Relaxed crystal structures

CsNi2In9 (P6/mmm), relaxed in r2SCAN:
{"group": "P6/mmm", "cell": {"a": 8.766, "c": 4.432}, "sites": [["Cs", "1a", 0, 0, 0], ["Ni", "2c", "1/3", "2/3", 0], ["In", "3f", 0.5, 0, 0], ["In", "6m", 0.2114, 0.4228, 0.5]]}

CsIr2In9 (P6/mmm), relaxed in r2SCAN:
{"group": "P6/mmm", "cell": {"a": 8.998, "c": 4.346}, "sites": [["Cs", "1a", 0, 0, 0], ["Ir", "2c", "1/3", "2/3", 0], ["In", "3f", 0.5, 0, 0], ["In", "6m", 0.2094, 0.4188, 0.5]]}

CsRh2In9 (P6/mmm), relaxed in r2SCAN:
{"group": "P6/mmm", "cell": {"a": 8.977, "c": 4.335}, "sites": [["Cs", "1a", 0, 0, 0], ["Rh", "2c", "1/3", "2/3", 0], ["In", "3f", 0.5, 0, 0], ["In", "6m", 0.2101, 0.4202, 0.5]]}

CsIr2In6Ga3 (P6/mmm), relaxed in r2SCAN:
{"group": "P6/mmm", "cell": {"a": 8.497, "c": 4.375}, "sites": [["Cs", "1a", 0, 0, 0], ["Ir", "2c", "1/3", "2/3", 0], ["Ga", "3f", 0.5, 0, 0], ["In", "6m", 0.2061, 0.4122, 0.5]]}

BaIr2In6Ga3 (P6/mmm), relaxed in r2SCAN:
{"group": "P6/mmm", "cell": {"a": 8.455, "c": 4.334}, "sites": [["Ba", "1a", 0, 0, 0], ["Ir", "2c", "1/3", "2/3", 0], ["Ga", "3f", 0.5, 0, 0], ["In", "6m", 0.2052, 0.4104, 0.5]]}

KPt2In6Ga3 (P6/mmm), relaxed in r2SCAN:
{"group": "P6/mmm", "cell": {"a": 8.502, "c": 4.377}, "sites": [["K", "1a", 0, 0, 0], ["Pt", "2c", "1/3", "2/3", 0], ["Ga", "3f", 0.5, 0, 0], ["In", "6m", 0.2031, 0.4062, 0.5]]}

BaPt2Zn3In6 (P6/mmm), relaxed in r2SCAN:
{"group": "P6/mmm", "cell": {"a": 8.605, "c": 4.186}, "sites": [["Ba", "1a", 0, 0, 0], ["Pt", "2c", "1/3", "2/3", 0], ["Zn", "3f", 0.5, 0, 0], ["In", "6m", 0.2052, 0.4104, 0.5]]}

LaIr2In6Ga3 (P6/mmm), relaxed in PBEsol:
{"group": "P6/mmm", "cell": {"a": 8.446, "c": 4.113}, "sites": [["La", "1a", 0, 0, 0], ["Ir", "2c", "1/3", "2/3", 0], ["Ga", "3f", 0.5, 0, 0], ["In", "6m", 0.2013, 0.4026, 0.5]]}

BaCo2In6Ga3 (P6/mmm), relaxed in PBEsol:
{"group": "P6/mmm", "cell": {"a": 8.26, "c": 4.174}, "sites": [["Ba", "1a", 0, 0, 0], ["Co", "2c", "1/3", "2/3", 0], ["Ga", "3f", 0.5, 0, 0], ["In", "6m", 0.2081, 0.4162, 0.5]]}

KNi2In6Ga3 (P6/mmm), relaxed in r2SCAN:
{"group": "P6/mmm", "cell": {"a": 8.336, "c": 4.222}, "sites": [["K", "1a", 0, 0, 0], ["Ni", "2c", "1/3", "2/3", 0], ["Ga", "3f", 0.5, 0, 0], ["In", "6m", 0.2068, 0.4136, 0.5]]}

BaNi2Zn3In6 (P6/mmm), relaxed in PBEsol:
{"group": "P6/mmm", "cell": {"a": 8.377, "c": 4.016}, "sites": [["Ba", "1a", 0, 0, 0], ["Ni", "2c", "1/3", "2/3", 0], ["Zn", "3f", 0.5, 0, 0], ["In", "6m", 0.2084, 0.4168, 0.5]]}

BaCo2In6Ga3 (P6/mmm), relaxed in r2SCAN:
{"group": "P6/mmm", "cell": {"a": 8.3, "c": 4.228}, "sites": [["Ba", "1a", 0, 0, 0], ["Co", "2c", "1/3", "2/3", 0], ["Ga", "3f", 0.5, 0, 0], ["In", "6m", 0.2088, 0.4176, 0.5]]}
